Relaxed point defects in LaPt4B4 (P42/n)

Each is one defect in a periodic cell, named by the atoms that it adds and removes. Nearby atoms may have rearranged, and its site needn't be the most stable one. Unless it was free, the lattice is the bulk crystal's, which may come from another functional.

One interstitial H atom (B16HLa4Pt16), relaxed in r2SCAN with the lattice free:
37
Lattice="-0.0023 0.0088 7.5515 8.1413 -0.0023 3.7731 -8.1468 8.1519 -7.5383" pbc="T T T"
B -4.699 7.867 -4.987
Pt -6.779 7.486 -4.941
B -4.292 4.715 -3.082
Pt -4.725 6.788 -3.076
B 0.304 7.558 -3.063
H -0.613 6.428 -2.909
Pt -2.717 3.403 -2.514
B 0.669 4.235 -1.162
Pt -6.804 7.503 -1.204
B -4.705 7.869 -1.195
La -2.062 6.085 -0.916
Pt -0.653 2.674 -0.63
B -4.314 4.694 0.691
Pt 0.645 5.382 0.697
Pt -4.725 6.776 0.689
B 0.224 7.457 0.668
La 2.047 2.002 0.967
Pt -2.722 3.405 1.25
B -0.634 3.784 1.259
B 0.657 4.256 2.544
Pt 2.727 4.691 2.585
La -2.081 6.086 2.795
B -0.285 0.58 3.13
Pt 4.715 1.318 3.132
Pt -0.633 2.684 3.145
B 4.322 3.406 3.148
Pt 0.66 5.301 4.475
La 2.04 2.032 4.738
B 4.69 0.239 5.042
Pt 6.76 0.648 5.029
B -0.602 3.683 5.051
Pt 2.733 4.694 6.369
Pt 4.721 1.333 6.915
B 4.34 3.424 6.934
B -0.251 0.61 6.959
B 4.7 0.243 8.799
Pt 6.803 0.596 8.814
